Relaxed structures from a DFT study of As on N's site at the I1 stacking fault on (0001) in InN (P63mc)

They can include metastable forms and reference structures, such as a clean host or a free molecule. Learned potentials proposed many of the starting structures, and made any amorphous part.

A guest at one site (AsIn108N107), relaxed in r2SCAN:
216
Lattice="10.6427 -6.1446 0 0 12.2892 0 -1.7738 1.0241 25.7689" pbc="T T T"
N 5.321 -3.072 2.138
As 1.773 3.072 2.126
N 8.869 3.072 2.138
N 8.773 -3.084 2.158
N 3.605 -0.076 2.158
N 7.122 -0.016 2.162
N 5.417 3.06 2.158
N 7.067 6.129 2.162
N -0.037 6.233 2.158
N 3.585 6.234 2.158
N 1.773 9.248 2.162
N -0.059 12.212 2.158
In 5.376 -1.066 2.862
In 1.773 -0.992 2.857
In 8.897 -1.04 2.857
In 7.159 2.021 2.862
In 5.293 5.104 2.857
In 8.814 5.079 2.862
In 7.031 8.166 2.862
In -0.009 8.261 2.862
In 3.556 8.262 2.862
In 10.387 -4.244 2.969
In 3.803 1.901 2.97
In 1.774 5.415 2.969
N 1.774 -1.018 5.033
N 5.331 -1.031 5.035
N 8.874 -1.027 5.032
N 7.106 2.044 5.035
N 5.316 5.118 5.033
N 8.859 5.113 5.035
N -0.002 8.204 5.035
N 3.549 8.205 5.035
N 7.084 8.188 5.035
N -0.049 2.02 5.114
N 3.596 2.02 5.114
N 1.774 5.176 5.113
In 5.321 -3.072 5.742
In 7.098 -0.002 5.729
In 1.773 3.072 5.663
In 8.869 3.072 5.742
In 7.092 6.143 5.729
In 1.774 9.22 5.729
In 8.838 -3.062 5.763
In 3.554 -0.032 5.763
In 5.352 3.083 5.763
In -0.025 6.166 5.763
In 3.572 6.166 5.763
In -0.007 12.257 5.763
N 5.321 -3.072 7.907
N 8.858 -3.067 7.922
N 3.548 -0.012 7.922
N 7.095 0 7.897
N 1.773 3.072 7.853
N 5.332 3.078 7.922
N 8.869 3.072 7.907
N 7.096 6.145 7.898
N -0.01 6.151 7.922
N 3.557 6.151 7.922
N 1.774 9.216 7.898
N -0.001 12.277 7.922
In 5.328 -1.025 8.601
In 8.863 -1.02 8.607
In 7.1 2.043 8.601
In 0.006 2.052 8.57
In 3.541 2.052 8.569
In 1.774 5.113 8.57
In 5.328 5.124 8.606
In 8.862 5.119 8.601
In 0.002 8.199 8.601
In 3.546 8.199 8.601
In 7.091 8.188 8.601
In 1.773 11.258 8.606
N 0.002 2.05 10.742
N 3.545 2.05 10.741
N 1.774 5.118 10.742
N 5.325 -1.024 10.764
N 8.868 -1.023 10.769
N 7.097 2.045 10.764
N 5.323 5.122 10.767
N 8.866 5.12 10.764
N 0.001 8.195 10.764
N 3.547 8.196 10.764
N 7.094 8.191 10.764
N 1.773 11.263 10.767
In 8.873 -3.075 11.446
In -0.001 0.005 11.445
In 3.548 0.005 11.443
In 1.773 3.072 11.441
In 5.317 3.07 11.443
In 0.004 6.143 11.446
In 3.543 6.143 11.445
In 5.322 -3.072 11.454
In 7.096 -0.001 11.46
In 8.869 3.071 11.454
In 7.095 6.144 11.458
In 1.774 9.217 11.458
N 5.322 -3.072 13.624
N 8.871 -3.074 13.619
N -0.001 0.003 13.618
N 3.547 0.002 13.615
N 7.097 -0.001 13.63
N 1.773 3.073 13.615
N 5.319 3.071 13.615
N 8.868 3.071 13.624
N 0.002 6.143 13.619
N 3.544 6.144 13.618
N 7.095 6.144 13.627
N 1.774 9.217 13.627
In 8.869 -5.12 14.317
In 7.097 -2.051 14.317
In 3.548 -2.045 14.312
In 1.774 1.025 14.312
In 5.32 1.025 14.311
In 8.872 1.023 14.317
In 0.001 4.096 14.315
In 3.546 4.095 14.312
In 7.092 4.094 14.312
In 1.773 7.168 14.317
In 5.319 7.168 14.311
In -0.001 10.243 14.311
N 8.867 -5.12 16.483
N 7.095 -2.051 16.483
N 3.547 -2.047 16.476
N 1.775 1.025 16.479
N 5.319 1.025 16.474
N 8.871 1.025 16.483
N 0 4.096 16.483
N 3.547 4.094 16.479
N 7.094 4.095 16.476
N 1.772 7.17 16.483
N 5.321 7.169 16.474
N -0.001 10.24 16.474
In 8.869 -3.073 17.172
In 3.55 -0.001 17.166
In 7.092 0.001 17.159
In 1.774 3.072 17.17
In 5.323 3.07 17.166
In 8.869 3.076 17.165
In 0 6.144 17.172
In 3.55 6.145 17.16
In 7.091 6.142 17.165
In 1.773 9.221 17.165
In 5.318 9.214 17.165
In 0 12.287 17.16
N 8.866 -3.074 19.342
N 3.554 -0.004 19.33
N 7.089 0.004 19.322
N 1.777 3.07 19.34
N 5.328 3.068 19.33
N 8.869 3.081 19.33
N 0 6.148 19.342
N 3.553 6.148 19.322
N 7.087 6.14 19.33
N 1.773 9.225 19.33
N 5.314 9.212 19.33
N 0 12.282 19.322
In 3.547 -2.048 20.03
In 7.082 -2.042 20.006
In 1.774 1.01 20.006
In 5.321 1.024 20.03
In 8.857 1.032 20.006
In 0 4.096 20.023
In 3.56 4.102 20.006
In 7.095 4.096 20.03
In 1.785 7.177 20.006
In 5.321 7.169 20.03
In 8.868 7.154 20.006
In 0 10.241 20.03
N 3.547 -2.048 22.197
N 7.069 -2.036 22.167
N 1.776 0.996 22.168
N 5.322 1.023 22.198
N 8.845 1.04 22.167
N 0 4.096 22.204
N 3.572 4.108 22.168
N 7.095 4.096 22.197
N 8.866 7.14 22.167
N 1.797 7.185 22.167
N 5.32 7.168 22.198
N 0 10.242 22.198
In 8.829 -3.095 22.802
In 1.813 3.05 22.803
In 0 6.19 22.802
In 0 0.002 22.893
In 3.552 -0.003 22.891
In 7.097 -0.001 22.892
In 5.325 3.07 22.891
In 8.868 3.077 22.89
In 3.545 6.144 22.893
In 7.091 6.142 22.891
In 1.774 9.222 22.89
In 5.317 9.214 22.89
N 8.816 -3.103 24.955
N 1.826 3.042 24.956
N 0 6.205 24.955
N 0 0.017 25.067
N 3.555 0.001 25.058
N 7.109 -0.008 25.067
N 5.325 3.065 25.058
N 8.873 3.079 25.058
N 3.533 6.136 25.067
N 7.087 6.145 25.058
N 1.769 9.224 25.058
N 5.317 9.21 25.058
In -0.001 4.096 25.387
In 3.547 -2.048 25.742
In 7.095 4.096 25.742
In 8.859 -5.11 25.754
In 7.099 -2.062 25.754
In 1.783 1.034 25.754
In 5.332 1.018 25.757
In 3.543 4.083 25.754
In -1.76 7.172 25.754
In 1.76 7.172 25.754
In 5.31 7.162 25.757
In 0 10.254 25.757

A guest at one site (AsIn108N107), relaxed in r2SCAN:
216
Lattice="10.6427 -6.1446 0 0 12.2892 0 -1.7738 1.0241 25.7689" pbc="T T T"
In 8.805 -3.045 0
In 10.587 0.042 0
In 8.932 3.099 0
In 7.15 6.187 0
In 1.765 9.148 0
In 5.329 9.149 0
In 3.547 -0.295 0.108
In 1.518 3.219 0.107
In 5.576 3.22 0.108
N 8.858 -3.068 2.173
N 0.004 0.003 2.171
N 7.09 0.003 2.171
N 8.88 3.077 2.174
N 3.547 6.139 2.171
N -0.01 6.152 2.173
N 7.104 6.152 2.173
N 1.772 9.205 2.174
N 5.323 9.205 2.174
N 3.547 -0.056 2.252
N 1.725 3.1 2.251
N 5.369 3.1 2.252
In 3.547 2.048 2.801
In 7.095 -4.096 2.88
In 5.346 -1.045 2.901
In 8.866 -1.022 2.867
In -0.031 2.038 2.901
In 7.126 2.038 2.901
In 8.872 5.122 2.867
In 1.767 5.152 2.901
In 5.327 5.153 2.901
In 0 8.193 2.88
In 3.547 8.189 2.867
In 1.749 11.244 2.901
N 7.095 -4.096 5.045
N 8.869 -1.024 5.036
N 3.547 2.049 4.991
N 8.868 5.12 5.036
N 0 8.193 5.045
N 3.547 8.194 5.036
N 5.331 -1.03 5.06
N -0.011 2.043 5.06
N 7.106 2.043 5.061
N 1.773 5.132 5.06
N 5.322 5.133 5.061
N 1.763 11.259 5.061
In 8.864 -3.068 5.739
In 3.547 0.008 5.707
In 7.101 -0.004 5.744
In 1.78 3.069 5.708
In 5.314 3.069 5.707
In 8.873 3.077 5.739
In -0.006 6.146 5.739
In 7.101 6.146 5.739
In 3.547 6.152 5.744
In 1.775 9.211 5.739
In 5.319 9.211 5.739
In -0.007 12.286 5.744
N 8.868 -3.07 7.903
N -0.002 0 7.906
N 3.547 0.003 7.88
N 7.096 -0.001 7.906
N 1.775 3.071 7.881
N 5.318 3.071 7.879
N 8.871 3.075 7.902
N -0.003 6.145 7.903
N 3.547 6.146 7.906
N 7.098 6.145 7.903
N 1.774 9.214 7.903
N 5.32 9.214 7.902
In 7.095 -4.096 8.59
In 1.778 -1.022 8.579
In 5.316 -1.022 8.579
In 8.869 -1.024 8.593
In 3.547 2.048 8.578
In 0.003 2.052 8.582
In 7.091 2.052 8.579
In 1.773 5.116 8.582
In 5.322 5.116 8.579
In 8.87 5.121 8.593
In 0 8.192 8.59
In 3.547 8.192 8.593
N 1.775 -1.023 10.745
N 5.318 -1.023 10.745
N 0.001 2.05 10.749
N 3.547 2.049 10.745
N 7.093 2.05 10.745
N 1.773 5.118 10.749
N 5.321 5.119 10.745
N 7.096 -4.095 10.754
N 8.87 -1.024 10.755
N 8.87 5.121 10.756
N 0 8.192 10.754
N 3.548 8.192 10.756
In 5.321 -3.07 11.439
In 8.87 -3.073 11.443
In 0.003 0.001 11.439
In 3.546 0.001 11.44
In 7.093 0.001 11.433
In 1.775 3.072 11.443
In 5.32 3.073 11.44
In 8.867 3.071 11.439
In 0.001 6.143 11.443
In 3.548 6.142 11.439
In 7.093 6.144 11.437
In 1.773 9.219 11.437
N 5.321 -3.071 13.609
N 8.869 -3.071 13.616
N 0.001 -0.001 13.613
N 3.546 -0.001 13.612
N 7.095 0 13.604
N 1.774 3.072 13.617
N 5.321 3.074 13.612
N 8.868 3.071 13.609
N -0.001 6.144 13.616
N 3.549 6.144 13.613
N 7.093 6.144 13.607
N 1.773 9.219 13.607
In 7.092 -2.045 14.304
In 1.773 1.023 14.31
In 5.323 1.023 14.298
In 8.865 1.025 14.304
In 0 4.096 14.31
In 3.548 4.097 14.31
In 7.097 4.098 14.304
In 1.774 7.172 14.298
In 5.324 7.171 14.304
In 8.866 7.166 14.298
In -0.001 10.237 14.304
In 3.547 10.238 14.304
N 7.088 -2.044 16.468
N 1.773 1.02 16.48
N 5.327 1.02 16.46
N 8.861 1.028 16.468
N -0.003 4.098 16.48
N 3.55 4.098 16.48
N 7.101 4.101 16.468
N 1.773 7.176 16.46
N 5.328 7.173 16.468
N 8.862 7.165 16.46
N -0.001 10.232 16.468
N 3.547 10.233 16.468
In 8.856 -3.079 17.144
In 3.559 -0.008 17.144
In 5.333 3.066 17.144
In -0.001 6.159 17.144
In 3.548 6.159 17.144
In -0.012 12.281 17.144
In 5.321 -3.072 17.168
In 7.095 0 17.169
In 1.774 3.072 17.161
In 8.868 3.072 17.168
In 7.094 6.144 17.168
In 1.773 9.217 17.168
N 5.321 -3.072 19.335
N 8.843 -3.085 19.305
N 3.57 -0.016 19.306
N 7.093 0.001 19.336
N 1.773 3.072 19.342
N 5.346 3.06 19.306
N 8.868 3.072 19.335
N 7.096 6.145 19.336
N -0.003 6.173 19.305
N 3.549 6.173 19.306
N 1.773 9.215 19.336
N -0.024 12.273 19.306
In 1.773 0.979 19.941
In -0.04 4.119 19.94
In 3.586 4.119 19.941
In 8.87 -5.12 20.031
In 7.09 -2.046 20.029
In 5.319 1.025 20.031
In 8.864 1.027 20.029
In 7.099 4.099 20.029
In 1.773 7.167 20.031
In 5.325 7.171 20.029
In -0.001 10.236 20.029
In 3.547 10.236 20.029
N 1.773 0.963 22.093
N -0.053 4.127 22.093
N 3.6 4.127 22.093
N 8.883 -5.112 22.205
N 7.091 -2.041 22.196
N 5.306 1.032 22.206
N 8.86 1.023 22.196
N 7.098 4.104 22.196
N 1.773 7.152 22.205
N 5.329 7.168 22.196
N 0.004 10.234 22.196
N 3.542 10.234 22.196
In 1.773 3.072 22.524
In 5.321 -3.072 22.88
In 8.872 -3.059 22.892
In 0.013 -0.003 22.892
In 3.533 -0.003 22.892
In 7.084 0.006 22.895
In 5.317 3.086 22.892
In 8.869 3.072 22.88
In -0.01 6.134 22.892
In 3.557 6.134 22.892
In 7.106 6.151 22.895
In 1.773 9.204 22.895
N 5.321 -3.072 25.045
As 1.774 3.072 25.032
N 8.869 3.072 25.045
N 8.773 -3.06 25.065
N 3.584 -0.088 25.065
N 7.067 0.016 25.069
N 5.417 3.085 25.065
N -0.058 6.221 25.065
N 3.606 6.222 25.065
N 7.122 6.161 25.069
N 1.774 9.185 25.069
N -0.038 12.2 25.065
In -1.746 1.04 25.764
In 5.293 1.041 25.764
In 1.773 7.136 25.764
